Relaxed surfaces of LiCa6LaTi8O24 (Pm)

Miller indices refer to the conventional cell with roughly a = 7.6 Å, b = 7.6 Å, c = 7.7 Å, beta = 89.0°. A slab's termination, or an adsorbate's site, needn't be the most stable one. Unless it was free, the lattice is the bulk crystal's, which may come from another functional.

A (001) slab (12 Ca, 2 La, 2 Li, 48 O and 16 Ti atoms), relaxed in r2SCAN with the first 37 atoms held:
80
Lattice="7.6241 0 0 0 7.6302 0 0 0 30.8568" pbc="T T F"
O 2.414 1.59 12.013
O 5.62 2.209 12.007
O 5.62 5.422 12.007
O 2.414 6.04 12.013
Ca 4.145 0 12.053
O 6.181 0 13.567
O 0.229 2.243 13.595
O 0.229 5.388 13.595
O 2.526 3.815 13.67
Ti 2.145 1.897 13.849
Ti 5.898 1.951 13.815
Ti 2.145 5.733 13.849
Ti 5.898 5.679 13.815
O 1.695 0 14.148
O 4.052 1.582 14.237
O 4.052 6.049 14.237
O 5.715 3.815 14.316
Li 7.579 0 15.3
Ca 0.143 3.815 15.557
Ca 3.873 3.815 15.714
O 6.348 1.554 15.83
O 1.935 2.291 15.845
O 1.935 5.339 15.845
O 6.348 6.076 15.83
Ca 4.236 0 15.948
O 4.154 2.116 17.438
O 4.154 5.514 17.438
O 2.391 0 17.514
O 6.317 3.815 17.481
Ti 2.193 1.922 17.622
Ti 6.07 1.894 17.6
Ti 2.193 5.708 17.622
Ti 6.07 5.736 17.6
O 5.848 0 18.079
O 0.339 1.808 18.142
O 2.136 3.815 18.132
O 0.339 5.822 18.142
O 5.71 1.862 8.016
O 2.139 2.31 8.04
O 2.139 5.32 8.04
O 5.71 5.768 8.016
Ca 4.231 0 8.225
Ca 0.395 3.815 8.22
Ca 4.048 3.815 8.178
O 2.458 0 9.746
Ti 2.148 1.907 9.787
Ti 5.931 1.908 9.793
O 6.288 3.815 9.795
Ti 2.148 5.724 9.787
Ti 5.931 5.722 9.793
O 4.013 2.274 9.924
O 4.013 5.356 9.924
O 5.608 0 10.178
O 0.21 1.713 10.203
O 0.21 5.917 10.203
O 1.822 3.815 10.292
Ca 3.846 3.815 11.719
Ca 0.035 3.815 11.757
La 0.363 0 11.885
Ca 4.04 3.815 19.425
Ca 0.294 3.815 19.629
La 0.402 0 19.679
O 2.541 1.569 19.732
O 2.541 6.061 19.732
O 5.792 2.223 19.756
O 5.792 5.407 19.756
Ca 4.308 0 19.895
O 2.381 3.815 21.294
O 6.233 0 21.485
Ti 2.358 1.902 21.494
O 0.342 1.967 21.503
Ti 5.993 2.042 21.532
Ti 5.993 5.588 21.532
O 0.342 5.664 21.503
Ti 2.358 5.728 21.494
O 2.008 0 21.921
O 4.159 1.722 21.909
O 4.159 5.908 21.909
O 5.997 3.815 22.062
Li 0.262 0 22.487

A (001) slab (12 Ca, 2 La, 2 Li, 48 O and 16 Ti atoms), relaxed in r2SCAN with the first 34 atoms held:
80
Lattice="7.6241 0 0 0 7.6302 0 0 0 31.1557" pbc="T T F"
Ca 4.103 0 12.047
O 4.021 2.116 13.538
O 4.021 5.514 13.538
O 2.258 0 13.613
O 6.184 3.815 13.58
Ti 2.06 1.922 13.721
Ti 5.936 1.894 13.699
Ti 2.06 5.708 13.721
Ti 5.936 5.736 13.699
O 5.715 0 14.178
O 0.206 1.808 14.242
O 2.002 3.815 14.232
O 0.206 5.822 14.242
Ca 0.062 3.815 15.599
Ca 3.894 3.815 15.557
La 0.342 0 15.787
O 2.414 1.59 15.849
O 5.62 2.209 15.843
O 5.62 5.422 15.843
O 2.414 6.04 15.849
Ca 4.145 0 15.889
O 6.181 0 17.403
O 0.229 2.243 17.431
O 0.229 5.388 17.431
O 2.526 3.815 17.506
Ti 2.145 1.897 17.685
Ti 5.898 1.951 17.651
Ti 2.145 5.733 17.685
Ti 5.898 5.679 17.651
O 1.695 0 17.984
O 4.052 1.582 18.073
O 4.052 6.049 18.073
O 5.715 3.815 18.152
Li 7.579 0 19.136
O 2.233 1.508 8.142
O 5.364 1.964 8.06
Ca 3.981 3.815 8.14
O 5.364 5.666 8.06
O 2.233 6.122 8.142
La 0.372 0 8.216
Ca 4.015 0 8.407
O 6.128 0 9.715
O 0.094 2.162 9.71
O 0.094 5.468 9.71
Ti 5.855 1.952 9.8
O 2.44 3.815 9.807
Ti 5.855 5.678 9.8
Ti 2.055 1.918 9.951
Ti 2.055 5.712 9.951
O 5.5 3.815 10.224
O 1.539 0 10.274
O 3.904 1.555 10.334
O 3.904 6.075 10.334
Li 7.413 0 11.401
Ca 7.612 3.815 11.607
Ca 3.792 3.815 11.826
O 6.193 1.597 11.941
O 6.193 6.033 11.941
O 1.792 2.307 11.965
O 1.792 5.324 11.965
Ca 0.11 3.815 19.368
O 6.444 1.592 19.668
O 1.892 2.301 19.722
Ca 3.899 3.815 19.658
O 1.892 5.329 19.722
O 6.444 6.038 19.668
Ca 4.141 0 19.832
O 4.18 2.016 21.231
O 4.18 5.614 21.231
O 2.364 0 21.388
Ti 6.083 1.797 21.392
Ti 2.151 1.897 21.439
Ti 2.151 5.733 21.439
Ti 6.083 5.833 21.392
O 6.285 3.815 21.54
O 5.86 0 21.866
O 0.37 1.841 22.147
O 2.229 3.815 22.081
O 0.37 5.789 22.147
Ca 0.3 3.815 23.073

A (10-1) slab (12 Ca, 2 La, 2 Li, 48 O and 16 Ti atoms), relaxed in r2SCAN with the first 32 atoms held:
80
Lattice="7.6302 0 0 0 10.9562 0 0 0 26.0187" pbc="T T F"
O 3.815 2.787 11.183
O 3.815 8.346 11.337
Ca 0 0.077 11.677
Ti 1.951 2.563 11.668
Ti 5.679 2.563 11.668
Ti 1.922 8.026 11.74
Ti 5.708 8.026 11.74
Ca 3.815 10.621 11.735
Li 0 4.801 11.803
Ca 3.815 5.116 11.754
O 0 2.588 12.042
O 0 8.09 11.956
O 2.209 1.089 12.751
O 5.422 1.089 12.751
O 2.291 6.588 12.815
O 5.339 6.588 12.815
O 2.243 3.792 13.204
O 5.388 3.792 13.204
O 2.116 9.285 13.254
O 5.514 9.285 13.254
O 0 5.22 13.847
O 0 10.937 13.997
Ca 3.815 7.868 14.276
Ca 3.815 2.379 14.383
La 0 2.71 14.447
Ti 1.897 5.328 14.376
Ti 5.733 5.328 14.376
Ca 0 8.29 14.368
Ti 1.894 10.755 14.493
Ti 5.736 10.755 14.493
O 3.815 5.47 14.773
O 3.815 10.846 14.752
O 1.907 3.747 8.129
O 5.723 3.747 8.129
O 2.047 9.239 8.062
O 5.583 9.239 8.062
O 0 0.095 8.591
O 0 5.775 8.612
Ca 0 2.554 8.779
Ca 3.815 2.654 8.911
La 0 8.166 8.905
O 3.815 0.249 9.043
Ti 1.908 10.725 9.041
Ti 5.723 10.725 9.041
Ca 3.815 7.957 9.05
Ti 1.821 5.191 9.156
Ti 5.809 5.191 9.156
O 3.815 5.487 9.204
O 1.836 7.143 10.041
O 5.794 7.143 10.041
O 1.676 1.608 10.066
O 5.954 1.608 10.066
O 1.672 9.853 10.608
O 5.958 9.853 10.608
O 1.587 4.384 10.73
O 6.043 4.384 10.73
O 1.658 7.047 15.388
O 5.972 7.047 15.388
O 1.838 1.554 15.489
O 5.792 1.554 15.489
O 1.632 4.274 15.888
O 5.998 4.274 15.888
O 1.627 9.744 15.98
O 6.003 9.744 15.98
Ca 3.815 5.134 17.036
Ti 1.85 7.777 17.04
Ti 5.78 7.777 17.04
O 3.815 8.244 17.008
Li 0 10.145 17.069
Ca 3.815 10.554 17.083
Ti 1.89 2.232 17.214
Ti 5.74 2.232 17.214
O 3.815 2.835 17.215
Ca 0 5.161 17.307
O 0 8.175 17.441
O 0 2.767 17.5
O 1.983 6.28 17.942
O 5.647 6.28 17.942
O 2.066 0.776 18.06
O 5.564 0.776 18.06

A (100) slab (12 Ca, 2 La, 2 Li, 48 O and 16 Ti atoms), relaxed in r2SCAN with the first 31 atoms held:
80
Lattice="7.6302 0 0 0 7.7379 0 0 0 29.5709" pbc="T T F"
O 0 2.343 11.905
Ti 1.951 5.818 12.029
Ti 5.679 5.818 12.029
Ti 1.894 1.867 12.135
Ti 5.736 1.867 12.135
O 0 5.575 12.316
O 1.554 0.103 12.444
O 6.076 0.103 12.444
O 3.815 1.752 12.385
Li 0 7.332 13.683
Ca 3.815 3.797 13.851
Ca 3.815 7.592 13.867
O 1.808 2.443 14.019
O 5.822 2.443 14.019
O 2.243 5.632 13.987
O 5.388 5.632 13.987
La 0 3.99 14.128
O 0 6.21 15.443
O 2.291 0.173 15.654
O 5.339 0.173 15.654
O 3.815 2.464 15.815
Ti 1.922 1.954 15.882
Ti 5.708 1.954 15.882
Ti 1.897 5.919 15.898
Ti 5.733 5.919 15.898
O 0 1.849 16.082
O 1.59 4.088 16.199
O 6.04 4.088 16.199
O 3.815 5.746 16.282
Ca 3.815 0.076 17.594
Ca 3.815 3.821 17.684
O 0 5.938 7.866
O 2.016 0.122 8.027
O 5.614 0.122 8.027
O 3.815 2.195 8.173
Ti 1.927 1.899 8.385
Ti 5.703 1.899 8.385
Ti 1.815 5.86 8.35
Ti 5.815 5.86 8.35
O 0 1.976 8.538
O 3.815 5.825 8.461
O 1.811 3.995 8.562
O 5.82 3.995 8.562
Ca 3.815 7.717 9.824
Ca 3.815 3.878 9.884
Ca 0 3.952 10.135
O 1.567 6.222 10.133
O 6.063 6.222 10.133
Ca 0 0.223 10.223
O 2.111 1.655 10.204
O 5.519 1.655 10.204
O 2.213 4.025 11.727
O 5.417 4.025 11.727
O 3.815 6.333 11.758
O 2.086 1.809 17.834
O 5.544 1.809 17.834
O 1.569 6.318 17.767
O 6.062 6.318 17.767
Ca 0 0.299 17.894
Ca 0 4.129 17.9
O 2.241 4.092 19.384
O 5.39 4.092 19.384
O 3.815 6.417 19.413
O 0 2.52 19.618
Ti 1.961 5.898 19.685
Ti 5.669 5.898 19.685
Ti 1.908 1.998 19.832
Ti 5.722 1.998 19.832
O 0 5.636 19.932
O 3.815 1.793 19.999
O 1.556 0.206 20.056
O 6.074 0.206 20.056
Li 0 7.412 20.946
Ca 3.815 3.949 21.322
Ca 3.815 7.56 21.361
O 2.235 5.758 21.542
O 5.395 5.758 21.542
O 1.847 2.614 21.637
O 5.783 2.614 21.637
La 0 3.972 21.604

A (101) slab (12 Ca, 2 La, 2 Li, 48 O and 16 Ti atoms), relaxed in r2SCAN with the first 32 atoms held:
80
Lattice="7.6302 0 0 0 10.7687 0 0 0 26.1417" pbc="T T F"
Ca 3.815 2.847 11.434
Ca 3.815 8.338 11.443
Ti 1.922 0.108 11.563
Ti 5.708 0.108 11.563
O 0 5.19 11.608
Ti 1.951 5.565 11.577
Ti 5.679 5.565 11.577
O 0 10.661 11.63
La 0 2.787 11.765
O 3.815 6.052 11.794
O 3.815 0.515 11.877
Ca 0 8.253 11.866
O 2.243 4.047 12.829
O 5.388 4.047 12.829
O 2.116 9.381 12.844
O 5.514 9.381 12.844
O 1.59 1.391 13.297
O 6.04 1.391 13.297
O 1.554 6.7 13.301
O 6.076 6.7 13.301
Li 0 5.463 13.817
Ca 3.815 5.516 14.131
Ca 3.815 0.151 14.158
O 0 3.425 14.266
Ti 1.894 8.165 14.333
Ti 5.736 8.165 14.333
Ti 1.897 2.897 14.382
Ti 5.733 2.897 14.382
O 3.815 7.907 14.428
O 3.815 2.503 14.53
O 0 8.663 14.507
Ca 0 0.215 14.569
O 1.761 1.027 7.968
O 5.869 1.027 7.968
O 1.773 6.571 7.996
O 5.857 6.571 7.996
Li 0 0.005 8.313
O 3.815 2.845 8.621
O 0 8.74 8.616
O 0 3.169 8.744
Ca 3.815 5.562 8.681
O 3.815 8.252 8.705
Ca 3.815 10.759 8.688
Ti 1.865 2.52 8.832
Ti 5.765 2.52 8.832
Ti 1.803 8.072 8.912
Ti 5.828 8.072 8.912
Ca 0 5.458 9.082
O 2.141 4.545 10.031
O 5.489 4.545 10.031
O 2.232 9.842 10.091
O 5.398 9.842 10.091
O 1.866 1.828 10.524
O 5.764 1.828 10.524
O 1.628 7.235 10.539
O 6.002 7.235 10.539
O 2.185 9.988 15.439
O 5.445 9.988 15.439
O 2.243 4.561 15.472
O 5.387 4.561 15.472
O 1.627 1.934 15.991
O 6.004 1.934 15.991
O 1.823 7.343 16.059
O 5.807 7.343 16.059
Ca 3.815 2.98 16.931
Ca 3.815 8.27 16.936
O 0 0.1 17.038
Ti 2.004 0.106 16.999
Ti 5.627 0.106 16.999
Ti 1.974 5.453 17.035
Ti 5.656 5.453 17.035
Ca 0 3.065 17.239
O 3.815 0.727 17.267
O 0 5.772 17.304
La 0 8.319 17.256
O 3.815 6.01 17.379
O 1.969 3.99 18.016
O 5.662 3.99 18.016
O 2.039 9.429 18.037
O 5.592 9.429 18.037

A (010) slab (12 Ca, 2 La, 2 Li, 48 O and 16 Ti atoms), relaxed in r2SCAN with the first 30 atoms held:
80
Lattice="7.6241 0 0 -0.1335 7.7368 0 0 0 29.3461" pbc="T T F"
O -0.038 2.237 13.208
O 5.353 3.825 13.242
O 1.534 7.724 13.159
O 3.754 6.131 13.334
Ti 5.631 2.018 13.499
Ti 1.793 5.947 13.528
Ti 1.878 1.983 13.553
O -0.061 5.427 13.642
Ti 5.669 5.969 13.556
O 6.081 0.002 13.896
O 3.785 1.595 13.869
O 2.147 3.819 13.86
Li 7.312 0.532 15.45
O 1.428 1.684 15.45
O 5.914 2.265 15.45
Ca 3.878 3.779 15.45
La 0.075 3.881 15.45
O 5.448 5.49 15.45
O 1.991 6.055 15.45
Ca 3.836 7.621 15.45
O 6.081 0.002 17.004
O 3.785 1.595 17.032
O 2.147 3.819 17.04
Ti 1.878 1.983 17.348
O -0.061 5.427 17.259
Ti 5.669 5.969 17.344
Ti 5.631 2.018 17.402
Ti 1.793 5.947 17.372
O 3.754 6.131 17.567
O 5.353 3.825 17.659
O 1.462 1.933 7.833
O 5.789 2.442 7.831
O 2.157 5.784 7.84
La 0.042 3.782 7.866
O 5.388 5.565 7.858
Ca 3.847 7.44 7.998
Ca 3.905 3.905 8.088
Li 0.195 0.454 8.477
O 6.112 0.03 9.36
O 3.773 1.534 9.386
O 2.195 3.838 9.592
O -0.063 5.352 9.564
Ti 1.961 1.987 9.687
Ti 5.663 2.027 9.708
Ti 1.823 5.889 9.678
Ti 5.705 5.939 9.676
O 1.411 7.725 9.896
O 7.552 2.3 9.968
O 3.753 6.209 9.969
O 5.28 3.857 10.061
O 5.457 1.532 11.632
O 2.233 2.097 11.639
Ca 7.409 4.08 11.65
O 1.717 5.485 11.638
O 5.953 6.094 11.639
Ca 3.628 0.116 11.669
Ca 7.504 0.28 11.66
Ca 3.596 4.109 11.692
O -0.026 2.23 17.716
O 1.551 7.715 17.788
O 5.439 1.532 19.269
O 2.276 2.194 19.275
O 1.685 5.427 19.286
O 5.929 6.096 19.275
Ca 3.62 0.064 19.425
Ca 7.559 0.251 19.405
Ca 7.402 3.99 19.402
Ca 3.694 4.116 19.389
O 0.026 2.085 20.903
O 5.52 3.8 20.86
O 1.64 7.673 20.9
O 3.774 5.948 20.979
Ti 5.567 1.965 21.07
Ti 1.909 2.109 21.079
Ti 1.713 5.826 21.081
Ti 5.653 5.989 21.098
O 2.105 3.85 21.431
O -0.069 5.538 21.401
O 5.866 7.73 21.43
O 3.817 1.673 21.459

A (011) slab (12 Ca, 2 La, 2 Li, 48 O and 16 Ti atoms), relaxed in r2SCAN with the first 32 atoms held:
80
Lattice="7.6241 0 0 -0.1335 10.8663 0 0 0 26.529" pbc="T T F"
Li 7.445 0.228 11.705
O 3.887 8.086 11.7
Ca 7.552 5.426 11.937
Ca 3.761 5.456 11.908
Ti 2.012 2.593 12.037
Ti 1.926 8.092 11.966
Ti 5.803 8.127 11.971
O 3.919 2.095 12.085
Ti 5.765 2.656 12.051
O 0.096 3.017 12.104
Ca 3.969 10.634 12.159
O 0.072 7.801 12.413
O 6.214 0.942 13.183
O 2.392 4.068 13.276
O 5.487 6.38 13.253
O 2.124 9.519 13.259
O 1.801 1.449 13.719
O 5.581 3.608 13.73
O 2.28 6.81 13.697
O 5.581 9.116 13.656
O 0.096 5.225 14.344
Ca 0.01 2.724 14.601
O 4.021 0.192 14.713
Ca 3.74 2.612 14.712
Ti 5.765 5.273 14.705
Ti 1.926 10.791 14.704
Ti 5.803 10.787 14.668
Ti 2.012 5.286 14.768
La 0.208 7.971 14.786
Ca 4.012 7.898 14.858
O 0.072 10.341 14.988
O 3.919 5.232 15.265
O 5.699 1.065 7.996
O 5.556 3.812 8.318
O 5.514 8.957 8.33
O 1.728 6.936 8.405
O 2.059 1.45 8.471
La 7.501 2.37 8.832
Ca -0.098 8.197 9.146
O 0.011 10.565 9.094
Ti 5.627 10.551 9.12
Ca 4.042 2.282 9.216
Ca 3.708 8.05 9.297
O 0.086 4.894 9.374
Ti 1.891 5.518 9.422
O 3.875 5.692 9.397
Ti 5.682 5.142 9.453
Ti 1.929 0.034 9.599
O 3.728 10.634 9.738
O 1.726 8.972 10.386
O 6.054 1.567 10.539
O 2.327 3.614 10.48
O 6.1 6.894 10.456
O 1.586 0.902 11.128
O 5.512 4.259 11.06
O 1.812 6.338 11.053
O 6.016 9.653 11.051
O 5.958 6.91 15.82
O 6.138 1.487 15.876
O 1.791 3.546 15.891
O 2.267 9.071 15.876
O 2.022 0.913 16.441
O 1.624 6.348 16.353
O 6.233 4.176 16.47
O 5.583 9.674 16.621
Ca 3.739 10.79 17.245
Ti 6.009 2.612 17.275
Li 0.031 5.518 17.39
Ca 0.106 10.61 17.356
Ti 1.863 2.715 17.499
Ti 5.851 7.71 17.489
O 0.076 8.245 17.507
Ti 2.054 8.208 17.482
O 4.194 2.386 17.601
Ca 3.902 5.282 17.618
O 3.851 7.599 17.574
O 0.048 2.131 18.033
O 5.981 6.242 18.413
O 2.173 4.077 18.5
O 2.126 9.672 18.452

A (110) slab (12 Ca, 2 La, 2 Li, 48 O and 16 Ti atoms), relaxed in r2SCAN with the first 32 atoms held:
80
Lattice="7.7379 0 0 0.1316 10.7856 0 0 0 26.2782" pbc="T T F"
O 4.137 10.78 11.348
Ca 3.797 2.593 11.676
Ca 7.592 2.605 11.687
Ti 5.949 10.772 11.704
Ti 1.867 0.021 11.82
Ti 1.954 5.367 11.775
Ti 5.919 5.397 11.769
O 4.088 5.826 11.764
O 0.173 4.946 11.874
Ca 0.315 8.191 11.881
Ca 4.158 8.174 11.865
O 0.234 10.784 12.278
O 5.632 1.577 12.884
O 6.34 6.963 12.89
O 2.474 9.304 12.996
O 2.464 3.981 13.065
O 2.443 1.292 13.213
O 1.805 6.618 13.301
O 5.707 9.595 13.286
O 5.746 4.311 13.396
O 0.173 2.789 14.029
Ca 0.076 5.239 14.324
Li 7.463 10.561 14.253
Ca 3.821 5.302 14.387
Ti 1.954 2.689 14.45
Ti 5.919 2.683 14.479
O 4.137 7.655 14.469
Ti 5.949 8.011 14.462
Ti 1.999 8.127 14.497
O 0.234 8.585 14.475
La 3.99 0.09 14.568
O 4.088 2.678 14.909
O 2.282 6.571 7.991
O 1.838 1.041 8.114
O 5.716 4.23 8.061
O 5.797 9.794 8.182
O 0.165 8.27 8.703
Li 7.328 5.066 8.942
Ca 0.155 10.65 8.873
Ca 3.871 10.729 9.032
O 3.983 2.337 9.098
Ti 1.879 2.483 9.142
Ti 5.81 2.828 9.147
O 0.103 3.035 9.085
La 4.031 5.508 9.111
Ti 1.945 7.867 9.114
Ti 6.006 8.323 9.146
O 4.048 8.081 9.325
O 6.166 6.359 10.016
O 6.292 1.079 10.182
O 1.883 9.728 10.206
O 2.407 4.241 10.256
O 1.757 1.638 10.745
O 5.639 3.744 10.726
O 1.831 6.955 10.671
O 6.271 9.103 10.769
O 6.237 0.979 15.412
O 1.853 4.338 15.533
O 6.435 6.524 15.556
O 2.492 9.596 15.666
O 1.865 1.623 16.013
O 6.256 3.754 16.062
O 1.949 7.041 16.12
O 5.795 9.157 16.073
O 4.092 5.41 16.946
Ti 6.064 0.245 17.092
O 4 0.321 17.148
Ti 2.083 5.171 17.129
Ti 6.082 5.624 17.111
Ca 4.007 7.951 17.064
Ca 0.105 8.131 17.128
Ca 4.12 2.73 17.217
Ti 2.234 10.522 17.215
Ca 0.247 2.795 17.269
O 0.255 10.51 17.371
O 0.205 5.325 17.547
O 6.094 1.722 18.049
O 2.267 3.715 18.117
O 5.936 7.077 18.083
O 2.381 9.126 18.226

A (010) slab (24 Ca, 4 La, 4 Li, 96 O and 32 Ti atoms), relaxed in r2SCAN:
160
Lattice="7.6241 0 0 -0.2671 15.4735 0 0 0 30.9004" pbc="T T F"
O 1.188 9.673 7.78
O 5.81 10.092 7.839
O 5.3 13.226 7.838
O 2.053 13.489 7.803
La -0.119 11.643 7.885
Li 7.211 8.506 8.078
Ca 3.745 11.596 8.12
Ca 3.676 15.172 8.06
O 3.848 1.697 9.128
O 5.927 0.046 9.323
O 2.135 3.894 9.395
O -0.08 5.522 9.413
O 5.966 7.739 9.393
O 3.625 9.484 9.425
Ti 1.719 9.613 9.525
O 1.939 11.561 9.542
Ti 5.472 9.695 9.634
O -0.178 13.225 9.592
Ti 1.706 13.636 9.61
Ti 5.572 13.689 9.617
O 1.848 0.03 9.843
Ti 5.612 2.024 9.833
Ti 1.932 2.138 9.798
Ti 1.681 5.754 9.816
O 0.005 2.117 9.948
O 3.777 6.02 9.939
Ti 5.641 5.969 9.853
O 1.552 7.699 9.953
O 7.436 9.951 10.043
O 5.273 11.588 10.041
O 3.642 13.786 9.979
O 5.484 3.852 10.051
Ca 7.576 0.252 11.485
O 2.326 2.204 11.537
Ca 3.437 7.824 11.508
Ca 3.617 0.057 11.618
O 5.411 1.54 11.562
Ca 7.368 4.012 11.596
Ca 3.666 4.163 11.626
O 1.628 5.425 11.584
O 5.974 6.121 11.616
Ca 7.404 8.053 11.564
Ca 3.475 11.792 11.57
Ca 7.288 11.765 11.58
O 1.58 13.228 11.635
O 5.829 13.874 11.635
O 5.282 9.234 11.658
O 2.091 9.842 11.676
O 1.682 0.006 13.083
O -0.038 2.199 13.108
O 5.384 3.823 13.198
O 3.74 6.088 13.238
O 1.535 7.705 13.156
O 7.433 9.954 13.235
O 5.223 11.569 13.232
O 3.617 13.858 13.322
Ti 5.477 9.733 13.428
Ti 1.649 13.666 13.445
Ti 5.659 2.015 13.538
Ti 1.764 9.712 13.46
Ti 5.538 13.71 13.467
Ti 1.852 1.938 13.636
Ti 5.674 5.949 13.634
Ti 1.809 5.951 13.609
O -0.074 5.432 13.657
O -0.197 13.183 13.664
O 3.775 1.601 13.816
O 6.042 0.011 13.886
O 2.117 3.812 13.852
O 5.893 7.733 13.936
O 3.635 9.378 13.945
O 1.98 11.568 13.853
O 1.393 1.659 15.392
O 5.915 2.271 15.399
O 5.413 5.485 15.435
O 2.014 6.083 15.441
Li 7.14 8.26 15.432
Ca 3.726 11.49 15.409
La -0.065 11.617 15.417
Ca 3.735 15.373 15.416
Li 7.273 0.523 15.468
Ca 3.86 3.754 15.492
La 0.068 3.88 15.483
Ca 3.868 7.636 15.484
O 1.259 9.396 15.509
O 5.781 10.008 15.501
O 5.279 13.222 15.465
O 1.88 13.82 15.459
O 3.768 1.641 16.955
O 2.114 3.831 17.047
O 5.909 7.748 17.014
O 1.983 11.549 17.049
O 5.76 15.47 16.965
O 3.642 9.337 17.085
O -0.064 5.446 17.236
O -0.208 13.168 17.244
Ti 1.719 9.675 17.264
Ti 1.675 13.688 17.291
Ti 5.54 13.686 17.266
Ti 1.897 1.975 17.441
Ti 5.671 5.973 17.433
Ti 5.526 9.752 17.362
Ti 5.61 1.996 17.472
Ti 1.783 5.93 17.455
O 3.75 6.122 17.578
O 7.566 2.217 17.665
O 5.356 3.832 17.668
O 5.251 11.56 17.702
O 3.607 13.825 17.662
O 1.402 15.442 17.744
O 1.549 7.742 17.817
O -0.172 9.935 17.793
O 5.415 1.497 19.242
O 2.225 2.105 19.224
Ca 7.537 0.316 19.337
Ca 7.421 4.028 19.321
Ca 3.609 4.055 19.33
O 1.713 5.491 19.266
O 5.962 6.137 19.266
Ca 3.483 7.794 19.282
O 5.277 9.277 19.338
Ca 7.234 11.748 19.304
Ca 3.533 11.9 19.274
O 1.495 13.162 19.316
O 5.841 13.858 19.284
Ca 3.57 0.087 19.392
Ca 7.442 7.989 19.415
O 2.193 9.941 19.364
O 5.35 11.589 20.849
O 7.57 2.214 20.858
O 5.406 3.852 20.859
O 3.776 6.049 20.921
O 1.418 15.436 20.948
O -0.128 9.854 20.952
Ti 5.508 13.706 21.047
O 3.643 13.756 20.961
O 1.714 7.767 21.057
Ti 5.479 9.761 21.068
Ti 1.799 9.875 21.102
Ti 1.547 13.491 21.084
Ti 5.605 1.958 21.267
O -0.045 5.488 21.309
Ti 1.839 5.899 21.29
Ti 5.705 5.953 21.283
Ti 1.853 1.876 21.375
O 2.072 3.824 21.358
O 6.1 0.002 21.507
O 3.759 1.747 21.476
O 2.001 11.631 21.506
O -0.214 13.259 21.487
O 5.793 7.783 21.577
O 3.715 9.434 21.772
Li 7.344 0.769 22.822
Ca 3.879 3.859 22.78
Ca 3.809 7.435 22.84
La 0.014 3.906 23.016
O 1.321 1.936 23.12
O 5.944 2.355 23.061
O 5.434 5.489 23.063
O 2.186 5.752 23.098
